Relaxed structures: P63/mmc Ti(0001) on P63mc MgTe(10-10)

9 cells of Ti(0001) on 2 of MgTe(10-10), with [2-1-10] along [1-21-3]; the film is strained by +3.6% and −2.3% in the plane and −0.6% along its normal. The learned potential PET-MAD placed the film on the substrate, for up to three pairs of terminations. DFT then relaxed up to 6 Å on each side of the interface, with the rest of the substrate held and the rest of the film rigid, and the same atoms of each slab alone.

The slab of P63mc MgTe(10-10) alone (20 Mg and 20 Te atoms), relaxed in r2SCAN+rVV10:
40
Lattice="4.5544 7.4361 0 -4.5544 7.4361 0 0 0 30.72" pbc="T T F"
Te -0.002 4.424 6.595
Te -0.002 11.861 6.595
Mg 0.001 6.939 7.455
Mg 0.001 14.375 7.455
Mg -2.278 3.749 8.018
Mg 2.276 3.749 8.018
Te -2.275 8.317 8.152
Te 2.28 8.317 8.152
Te -2.277 4.636 10.722
Te 2.277 4.636 10.722
Mg -2.279 7.42 10.814
Mg 2.276 7.42 10.814
Te 0 0.947 12.067
Mg 0 3.738 12.067
Te 0 8.383 12.067
Mg 0 11.174 12.067
Mg 0 0.02 14.697
Te 0 4.665 14.697
Mg 0 7.456 14.697
Te 0 12.101 14.697
Mg -2.277 3.738 16.012
Mg 2.277 3.738 16.012
Te -2.277 8.383 16.012
Te 2.277 8.383 16.012
Te -2.277 4.665 18.641
Te 2.277 4.665 18.641
Mg -2.277 7.456 18.641
Mg 2.277 7.456 18.641
Mg 0 3.694 19.895
Mg 0 11.128 19.894
Te 0.001 0.909 19.991
Te 0.001 8.343 19.993
Te -0.008 12.038 22.549
Te -0.007 4.6 22.553
Mg -0.005 0.029 22.704
Mg -0.006 7.464 22.707
Mg 2.268 10.65 23.237
Mg -2.286 10.651 23.237
Te -2.282 8.145 24.125
Te 2.273 8.144 24.125
